Relaxed structures from a DFT study of tBuNH2 adsorbed on β-Si3N4(0001) with 6.0 NH2 and 6.0 NH per nm²

They can include metastable forms and reference structures, such as a clean host or a free molecule. Learned potentials proposed many of the starting structures, and made any amorphous part.

A slab (C4H56N70Si45), relaxed in r2SCAN+rVV10 with the first 60 atoms held:
175
Lattice="13.1581 0 0 -6.5791 11.3953 0 0 0 30" pbc="T T F"
H 10.907 0.976 5
H 6.859 1.361 5
H 1.971 1.461 5
H 4.328 4.775 5
H 0.28 5.159 5
H 8.55 5.26 5
H -2.251 8.573 5
H 6.859 8.957 5
H 1.971 9.058 5
H 4.546 1.866 5.36
H -0.657 2.727 5.36
H 9.268 3.005 5.359
H -2.033 5.664 5.36
H 5.922 6.525 5.36
H 2.689 6.803 5.359
H 4.546 9.463 5.36
H -0.657 10.323 5.36
H -3.89 10.602 5.359
N 8.772 0 6.197
Si 10.487 0.212 6.197
Si 7.731 1.379 6.197
Si 1.52 2.207 6.197
N -0.203 2.392 6.197
N 4.609 2.426 6.197
N 8.752 2.779 6.197
N 2.193 3.798 6.197
Si 3.908 4.011 6.197
Si 1.152 5.177 6.197
Si 8.099 6.006 6.197
N -1.97 6.225 6.197
N 6.376 6.191 6.197
N 2.173 6.577 6.197
N -4.386 7.597 6.197
Si -2.672 7.809 6.197
Si 7.731 8.975 6.197
Si 1.52 9.804 6.197
N -0.203 9.989 6.197
N 4.609 10.023 6.197
N -4.406 10.375 6.197
N 4.386 0 7.649
N 10.985 1.02 7.649
N 1.97 1.372 7.649
N 6.782 1.406 7.649
Si 5.059 1.591 7.649
Si -1.152 2.42 7.649
Si 9.251 3.586 7.649
N -2.193 3.799 7.649
N 4.406 4.818 7.649
N 0.203 5.205 7.649
N 8.549 5.171 7.649
Si -1.52 5.389 7.649
Si 5.427 6.218 7.649
Si 2.672 7.384 7.649
N 4.386 7.597 7.649
N -2.173 8.617 7.649
N 1.97 8.969 7.649
N 6.782 9.003 7.649
Si 5.059 9.188 7.649
Si -1.152 10.017 7.649
Si -3.908 11.183 7.649
Si 10.491 0.199 9.101
Si 7.737 1.387 9.106
Si 1.506 2.208 9.102
N -0.218 2.388 9.092
N 4.618 2.412 9.098
N 8.757 2.791 9.089
N 2.193 3.798 9.131
Si 3.914 3.998 9.103
Si 1.161 5.19 9.101
Si 8.082 6.008 9.101
N -1.961 6.215 9.091
N 6.357 6.191 9.097
N 2.181 6.593 9.097
N -4.388 7.599 9.131
Si -2.668 7.798 9.1
Si 7.736 8.989 9.104
Si 1.506 9.805 9.103
N -0.221 9.987 9.1
N 4.618 10.009 9.095
N -4.398 10.39 9.098
N 2.193 11.393 9.122
Si -1.169 2.402 10.549
Si 9.249 3.604 10.544
Si -1.502 5.375 10.542
N 10.987 0.998 10.553
N 1.95 1.377 10.561
N 6.804 1.415 10.562
Si 5.088 1.589 10.559
N -2.191 3.795 10.625
N 4.401 4.805 10.558
N 0.217 5.221 10.555
N 8.53 5.177 10.553
Si 5.41 6.208 10.557
Si 2.662 7.405 10.561
N -2.174 8.598 10.562
N 1.944 8.976 10.562
N 6.795 9.019 10.561
Si 5.073 9.188 10.561
Si -1.167 10.006 10.559
Si -3.91 11.202 10.558
N 4.387 0.002 10.656
N 4.383 7.601 10.653
N -0.167 2.426 11.928
N 4.556 2.462 11.924
N 8.772 2.74 11.925
N -2.03 6.224 11.923
N 6.417 6.216 11.939
N 2.169 6.528 11.944
N -0.169 10.004 11.95
N 4.561 10.056 11.942
N -4.404 10.322 11.941
Si 10.464 0.232 12.021
Si 7.736 1.391 12.046
Si 1.525 2.218 12.014
Si 3.891 4.027 12.022
Si 1.139 5.165 12.021
Si 8.111 5.999 12.02
Si -2.686 7.795 12.005
Si 7.723 8.957 12.024
Si 1.531 9.814 12.026
N 8.76 0.003 12.163
N 2.187 3.802 12.189
N 8.769 7.593 12.186
H 9.519 2.708 12.616
H -0.517 3.089 12.618
H -2.453 5.59 12.6
H 2.924 6.485 12.628
H 6.077 6.89 12.624
H 4.146 9.425 12.626
H 4.326 1.848 12.698
H -3.679 10.323 12.652
H -0.597 10.523 12.711
N 10.888 1.135 13.425
N 4.337 4.916 13.436
N 0.135 5.095 13.428
N 8.672 5.175 13.432
N 6.727 8.896 13.433
N 2.084 8.992 13.441
N 1.991 1.374 13.466
N 6.904 1.589 13.529
H 6.393 2.465 13.532
H -0.551 5.826 13.547
N -2.179 8.594 13.469
H 1.565 0.457 13.552
H 11.857 1.328 13.622
H 8.386 4.215 13.57
H 5.316 5.128 13.566
H 1.785 8.039 13.587
H -1.171 8.64 13.572
H 6.046 9.63 13.564
H 6.241 0.887 13.868
H 3.744 0.546 14.306
H 10.352 0.932 14.256
H 1.765 1.929 14.284
H 3.913 4.585 14.291
H 0.634 4.912 14.288
H 8.59 5.708 14.286
H -2.577 8.124 14.275
H 7.213 8.677 14.292
H 2.039 9.539 14.289
H -2.188 10.443 14.337
N 4.56 0.015 14.619
H 5.67 2.028 15.965
H 0.247 11.21 16.001
C 4.686 0.104 16.081
H 3.908 2.124 16.128
H -0.679 9.707 16.178
C 4.801 1.581 16.451
H -3.203 9.823 16.519
C -0.621 10.756 16.485
H -4.025 11.389 16.482
C -3.107 10.88 16.786
H 4.9 1.707 17.531
H -0.475 10.783 17.567
H -3.022 10.947 17.874

A slab (C4H56N70Si45), relaxed in r2SCAN+rVV10 with the first 60 atoms held:
175
Lattice="13.1581 0 0 -6.5791 11.3953 0 0 0 30" pbc="T T F"
H 10.907 0.976 5
H 6.859 1.361 5
H 1.971 1.461 5
H 4.328 4.775 5
H 0.28 5.159 5
H 8.55 5.26 5
H -2.251 8.573 5
H 6.859 8.957 5
H 1.971 9.058 5
H 4.546 1.866 5.36
H -0.657 2.727 5.36
H 9.268 3.005 5.359
H -2.033 5.664 5.36
H 5.922 6.525 5.36
H 2.689 6.803 5.359
H 4.546 9.463 5.36
H -0.657 10.323 5.36
H -3.89 10.602 5.359
N 8.772 0 6.197
Si 10.487 0.212 6.197
Si 7.731 1.379 6.197
Si 1.52 2.207 6.197
N -0.203 2.392 6.197
N 4.609 2.426 6.197
N 8.752 2.779 6.197
N 2.193 3.798 6.197
Si 3.908 4.011 6.197
Si 1.152 5.177 6.197
Si 8.099 6.006 6.197
N -1.97 6.225 6.197
N 6.376 6.191 6.197
N 2.173 6.577 6.197
N -4.386 7.597 6.197
Si -2.672 7.809 6.197
Si 7.731 8.975 6.197
Si 1.52 9.804 6.197
N -0.203 9.989 6.197
N 4.609 10.023 6.197
N -4.406 10.375 6.197
N 4.386 0 7.649
N 10.985 1.02 7.649
N 1.97 1.372 7.649
N 6.782 1.406 7.649
Si 5.059 1.591 7.649
Si -1.152 2.42 7.649
Si 9.251 3.586 7.649
N -2.193 3.799 7.649
N 4.406 4.818 7.649
N 0.203 5.205 7.649
N 8.549 5.171 7.649
Si -1.52 5.389 7.649
Si 5.427 6.218 7.649
Si 2.672 7.384 7.649
N 4.386 7.597 7.649
N -2.173 8.617 7.649
N 1.97 8.969 7.649
N 6.782 9.003 7.649
Si 5.059 9.188 7.649
Si -1.152 10.017 7.649
Si -3.908 11.183 7.649
N 8.772 0 9.132
Si 10.493 0.2 9.102
Si 7.738 1.39 9.101
Si 1.505 2.208 9.101
N -0.22 2.392 9.095
N 4.618 2.414 9.094
N 8.76 2.792 9.095
N 2.193 3.799 9.13
Si 3.914 3.999 9.103
Si 1.159 5.189 9.102
Si 8.085 6.006 9.103
N -1.962 6.211 9.095
N 6.36 6.19 9.095
N 2.181 6.591 9.095
N -4.386 7.597 9.132
Si -2.665 7.797 9.102
Si 7.738 8.987 9.102
Si 1.506 9.804 9.103
N -0.219 9.989 9.095
N 4.617 10.01 9.095
N -4.399 10.389 9.094
N 4.385 0.001 10.649
N 10.989 1.002 10.557
N 1.95 1.376 10.554
N 6.795 1.42 10.556
Si 5.075 1.587 10.554
Si -1.164 2.408 10.556
Si 9.246 3.602 10.556
N -2.193 3.798 10.648
N 4.412 4.801 10.558
N 0.216 5.218 10.557
N 8.53 5.174 10.557
Si -1.503 5.385 10.557
Si 5.416 6.207 10.558
Si 2.666 7.399 10.558
N 4.385 7.597 10.65
N -2.168 8.599 10.557
N 1.951 8.973 10.558
N 6.794 9.015 10.557
Si 5.075 9.183 10.557
Si -1.164 10.005 10.556
Si -3.914 11.2 10.555
N -0.16 2.418 11.938
N 4.56 2.45 11.936
N 8.755 2.724 11.939
N -2.016 6.249 11.939
N 6.421 6.218 11.941
N 2.173 6.523 11.94
N -0.158 10.02 11.938
N 4.562 10.048 11.939
N -4.403 10.316 11.933
Si 10.477 0.226 12.021
Si 7.726 1.362 12.016
Si 1.535 2.209 12.019
Si 3.896 4.025 12.02
Si 1.144 5.159 12.021
Si 8.116 6.006 12.021
Si -2.682 7.821 12.018
Si 7.723 8.958 12.02
Si 1.536 9.805 12.021
N 8.771 -0.001 12.186
N 2.193 3.797 12.178
N -4.386 7.595 12.186
H 4.11 1.812 12.592
H 9.514 2.676 12.618
H -0.499 3.094 12.622
H -2.43 5.616 12.622
H 2.927 6.48 12.625
H 6.08 6.892 12.625
H 4.149 9.416 12.623
H -3.648 10.278 12.617
H -0.5 10.696 12.62
N 10.916 1.128 13.429
N 6.715 1.306 13.423
N 2.099 1.368 13.411
N 4.335 4.915 13.436
N 0.146 5.084 13.429
N 8.677 5.174 13.429
N -2.231 8.721 13.428
N 6.727 8.894 13.432
N 2.092 8.974 13.431
H 6.07 2.078 13.531
H -1.244 8.904 13.547
H 1.771 0.425 13.557
H 11.896 1.334 13.564
H 8.37 4.221 13.559
H 5.313 5.126 13.571
H -0.517 5.83 13.578
H 1.783 8.022 13.566
H 6.062 9.643 13.563
H 10.485 0.802 14.283
H 7.212 1.118 14.283
H 2.156 1.885 14.279
H 3.906 4.576 14.287
H 0.635 4.841 14.279
H 8.609 5.707 14.284
H -2.642 8.372 14.284
H 7.229 8.694 14.286
H 2.03 9.509 14.286
H 4.253 1.318 14.882
H -3.517 10.579 15.111
H -1.026 10.665 15.444
N 4.106 1.555 15.86
H 4.908 2.113 16.14
H 1.978 0.028 16.235
C -3.667 10.863 16.155
C -1.193 10.909 16.496
C 4.085 0.311 16.651
H -3.758 9.949 16.746
H 6.238 0.101 16.852
H -1.221 9.978 17.067
C 3.875 0.697 18.112
H 2.944 1.253 18.225
H 4.694 1.329 18.466
H -2.742 11.206 18.747

A slab (C4H56N70Si45), relaxed in r2SCAN+rVV10 with the first 60 atoms held:
175
Lattice="13.1581 0 0 -6.5791 11.3953 0 0 0 30" pbc="T T F"
H 10.907 0.976 5
H 6.859 1.361 5
H 1.971 1.461 5
H 4.328 4.775 5
H 0.28 5.159 5
H 8.55 5.26 5
H -2.251 8.573 5
H 6.859 8.957 5
H 1.971 9.058 5
H 4.546 1.866 5.36
H -0.657 2.727 5.36
H 9.268 3.005 5.359
H -2.033 5.664 5.36
H 5.922 6.525 5.36
H 2.689 6.803 5.359
H 4.546 9.463 5.36
H -0.657 10.323 5.36
H -3.89 10.602 5.359
N 8.772 0 6.197
Si 10.487 0.212 6.197
Si 7.731 1.379 6.197
Si 1.52 2.207 6.197
N -0.203 2.392 6.197
N 4.609 2.426 6.197
N 8.752 2.779 6.197
N 2.193 3.798 6.197
Si 3.908 4.011 6.197
Si 1.152 5.177 6.197
Si 8.099 6.006 6.197
N -1.97 6.225 6.197
N 6.376 6.191 6.197
N 2.173 6.577 6.197
N -4.386 7.597 6.197
Si -2.672 7.809 6.197
Si 7.731 8.975 6.197
Si 1.52 9.804 6.197
N -0.203 9.989 6.197
N 4.609 10.023 6.197
N -4.406 10.375 6.197
N 4.386 0 7.649
N 10.985 1.02 7.649
N 1.97 1.372 7.649
N 6.782 1.406 7.649
Si 5.059 1.591 7.649
Si -1.152 2.42 7.649
Si 9.251 3.586 7.649
N -2.193 3.799 7.649
N 4.406 4.818 7.649
N 0.203 5.205 7.649
N 8.549 5.171 7.649
Si -1.52 5.389 7.649
Si 5.427 6.218 7.649
Si 2.672 7.384 7.649
N 4.386 7.597 7.649
N -2.173 8.617 7.649
N 1.97 8.969 7.649
N 6.782 9.003 7.649
Si 5.059 9.188 7.649
Si -1.152 10.017 7.649
Si -3.908 11.183 7.649
N 8.772 0 9.13
Si 10.493 0.201 9.103
Si 7.738 1.39 9.102
Si 1.505 2.208 9.102
N -0.219 2.392 9.095
N 4.617 2.413 9.095
N 8.76 2.792 9.095
N 2.193 3.798 9.132
Si 3.914 3.998 9.102
Si 1.159 5.188 9.102
Si 8.085 6.006 9.103
N -1.962 6.211 9.095
N 6.36 6.19 9.095
N 2.181 6.59 9.094
N -4.386 7.597 9.132
Si -2.665 7.797 9.102
Si 7.739 8.987 9.101
Si 1.505 9.805 9.101
N -0.219 9.988 9.095
N 4.617 10.01 9.094
N -4.399 10.389 9.095
N 4.386 0 10.648
N 10.991 1.002 10.558
N 1.951 1.376 10.557
N 6.795 1.419 10.557
Si 5.076 1.586 10.556
Si -1.163 2.408 10.558
Si 9.246 3.601 10.558
N -2.193 3.798 10.65
N 4.411 4.8 10.556
N 0.216 5.217 10.557
N 8.53 5.175 10.558
Si -1.504 5.385 10.557
Si 5.415 6.206 10.556
Si 2.666 7.401 10.555
N 4.386 7.597 10.649
N -2.169 8.599 10.557
N 1.95 8.973 10.555
N 6.795 9.017 10.555
Si 5.075 9.184 10.554
Si -1.164 10.004 10.556
Si -3.912 11.199 10.556
N -0.158 2.419 11.94
N 4.562 2.45 11.938
N 8.752 2.724 11.94
N 6.421 6.22 11.938
N -2.017 6.25 11.939
N 2.177 6.519 11.935
N -0.159 10.015 11.939
N 4.559 10.047 11.936
N -4.403 10.321 11.938
Si 10.475 0.227 12.021
Si 7.723 1.361 12.021
Si 1.536 2.208 12.021
Si 3.897 4.022 12.017
Si 1.144 5.16 12.021
Si 8.116 6.007 12.021
Si -2.681 7.823 12.021
Si 7.726 8.959 12.016
Si 1.535 9.806 12.018
N 2.193 3.797 12.185
N -4.387 7.596 12.185
N 2.193 11.394 12.18
H 4.148 1.818 12.621
H 9.505 2.683 12.626
H -0.499 3.094 12.625
H -2.431 5.617 12.624
H 2.933 6.478 12.616
H 6.081 6.898 12.619
H 4.118 9.41 12.597
H -3.646 10.274 12.619
H -0.498 10.693 12.621
N 10.915 1.116 13.436
N 6.724 1.287 13.428
N 2.098 1.376 13.428
N 4.348 4.922 13.426
N 0.148 5.096 13.431
N 8.672 5.176 13.431
N -2.243 8.725 13.429
N 6.716 8.9 13.42
N 2.098 8.966 13.417
H 5.335 5.103 13.546
H 6.066 9.666 13.537
H 1.79 0.423 13.561
H 11.893 1.327 13.57
H 6.06 2.032 13.575
H 8.361 4.225 13.567
H -0.519 5.844 13.563
H 1.761 8.023 13.552
H -1.263 8.932 13.564
H 10.486 0.78 14.288
H 7.214 1.05 14.28
H 2.033 1.91 14.284
H 3.933 4.582 14.283
H 0.649 4.894 14.286
H 8.61 5.712 14.286
H -2.674 8.401 14.283
H 7.205 8.693 14.28
H 2.09 9.487 14.284
H 4.152 8.913 14.906
H 2.995 6.772 15.153
H 5.515 6.852 15.236
N 4.12 9.103 15.905
H 4.954 9.643 16.119
C 2.949 7.009 16.219
C 5.446 7.031 16.311
H 2.034 7.572 16.413
H 6.333 7.592 16.623
C 4.173 7.823 16.634
H 2.906 6.07 16.775
H 5.462 6.066 16.826
C 4.117 8.137 18.126
H 3.206 8.687 18.364
H 4.973 8.749 18.423
H 4.14 7.22 18.717

A slab (C4H56N70Si45), relaxed in r2SCAN+rVV10 with the first 60 atoms held:
175
Lattice="13.1581 0 0 -6.5791 11.3953 0 0 0 30" pbc="T T F"
H 10.907 0.976 5
H 6.859 1.361 5
H 1.971 1.461 5
H 4.328 4.775 5
H 0.28 5.159 5
H 8.55 5.26 5
H -2.251 8.573 5
H 6.859 8.957 5
H 1.971 9.058 5
H 4.546 1.866 5.36
H -0.657 2.727 5.36
H 9.268 3.005 5.359
H -2.033 5.664 5.36
H 5.922 6.525 5.36
H 2.689 6.803 5.359
H 4.546 9.463 5.36
H -0.657 10.323 5.36
H -3.89 10.602 5.359
N 8.772 0 6.197
Si 10.487 0.212 6.197
Si 7.731 1.379 6.197
Si 1.52 2.207 6.197
N -0.203 2.392 6.197
N 4.609 2.426 6.197
N 8.752 2.779 6.197
N 2.193 3.798 6.197
Si 3.908 4.011 6.197
Si 1.152 5.177 6.197
Si 8.099 6.006 6.197
N -1.97 6.225 6.197
N 6.376 6.191 6.197
N 2.173 6.577 6.197
N -4.386 7.597 6.197
Si -2.672 7.809 6.197
Si 7.731 8.975 6.197
Si 1.52 9.804 6.197
N -0.203 9.989 6.197
N 4.609 10.023 6.197
N -4.406 10.375 6.197
N 4.386 0 7.649
N 10.985 1.02 7.649
N 1.97 1.372 7.649
N 6.782 1.406 7.649
Si 5.059 1.591 7.649
Si -1.152 2.42 7.649
Si 9.251 3.586 7.649
N -2.193 3.799 7.649
N 4.406 4.818 7.649
N 0.203 5.205 7.649
N 8.549 5.171 7.649
Si -1.52 5.389 7.649
Si 5.427 6.218 7.649
Si 2.672 7.384 7.649
N 4.386 7.597 7.649
N -2.173 8.617 7.649
N 1.97 8.969 7.649
N 6.782 9.003 7.649
Si 5.059 9.188 7.649
Si -1.152 10.017 7.649
Si -3.908 11.183 7.649
N 8.773 0 9.128
Si 10.493 0.2 9.101
Si 7.738 1.39 9.103
Si 1.506 2.207 9.102
N -0.219 2.391 9.095
N 4.616 2.412 9.097
N 8.758 2.793 9.094
N 2.192 3.798 9.132
Si 3.913 3.998 9.102
Si 1.159 5.189 9.102
Si 8.085 6.007 9.102
N -1.962 6.212 9.094
N 6.359 6.19 9.095
N 2.181 6.59 9.095
N -4.387 7.598 9.13
Si -2.665 7.798 9.101
Si 7.738 8.988 9.102
Si 1.506 9.805 9.101
N -0.219 9.988 9.095
N 4.618 10.01 9.095
N -4.398 10.39 9.096
N 10.991 1.003 10.555
N 1.953 1.375 10.561
N 6.796 1.417 10.557
Si 5.079 1.588 10.558
Si -1.167 2.411 10.553
Si 9.242 3.603 10.556
N 10.961 3.8 10.645
N 4.407 4.801 10.555
N 0.214 5.22 10.556
N 8.531 5.178 10.556
Si -1.506 5.385 10.555
Si 5.415 6.206 10.557
Si 2.668 7.401 10.555
N 4.387 7.597 10.649
N -2.168 8.598 10.556
N 1.953 8.973 10.554
N 6.796 9.02 10.558
Si 5.076 9.185 10.558
Si -1.161 10.004 10.557
Si -3.908 11.197 10.558
N 4.388 0 10.653
N -0.162 2.435 11.934
N 4.572 2.46 11.939
N 8.746 2.731 11.938
N -2.018 6.247 11.939
N 6.42 6.214 11.938
N 2.173 6.527 11.938
N -0.156 10.012 11.94
N 4.565 10.052 11.939
N -4.397 10.321 11.944
Si 10.475 0.229 12.017
Si 7.72 1.367 12.026
Si 1.532 2.217 12.014
Si 3.898 4.027 12.021
Si 1.143 5.166 12.018
Si 8.114 6.006 12.02
Si -2.682 7.819 12.017
Si 7.724 8.959 12.021
Si 1.54 9.808 12.016
N 8.773 0.001 12.173
N 2.192 3.802 12.183
N -4.386 7.596 12.183
H 9.495 2.696 12.628
H -0.501 3.118 12.61
H -2.439 5.614 12.618
H 2.932 6.481 12.618
H 6.072 6.877 12.629
H 4.147 9.419 12.621
H -3.625 10.248 12.608
H -0.487 10.703 12.614
H 4.242 1.831 12.665
N 10.914 1.133 13.423
N 6.758 1.254 13.448
N 4.325 4.943 13.425
N 0.144 5.095 13.429
N 8.674 5.177 13.431
N -2.243 8.723 13.422
N 6.725 8.895 13.43
N 2.102 8.978 13.426
H 1.746 0.399 13.464
N 2.026 1.375 13.456
H 11.893 1.344 13.555
H 8.344 4.233 13.576
H 5.309 5.096 13.592
H -0.527 5.839 13.556
H 1.786 8.029 13.564
H -1.267 8.946 13.555
H 6.055 9.638 13.561
H 6.091 1.95 13.749
H 7.266 0.905 14.248
H 10.479 0.821 14.28
H 1.649 1.837 14.277
H 3.86 4.624 14.264
H 0.649 4.904 14.283
H 8.616 5.721 14.28
H -2.678 8.418 14.281
H 7.219 8.683 14.285
H 2.043 9.517 14.28
H 3.759 2.044 14.853
H -2.895 11.056 15.112
H -1.147 11.084 15.291
N 4.504 2.162 15.538
C -2.087 11.161 15.84
H 4.378 3.071 15.972
H 2.228 1.06 16.646
C 4.397 1.107 16.56
H -2.152 10.334 16.551
H 6.512 1.221 16.984
C 3.073 1.183 17.33
C 5.566 1.278 17.525
H 2.971 2.151 17.829
H 5.519 2.251 18.022
H 3.004 0.402 18.092
H 5.553 0.505 18.296
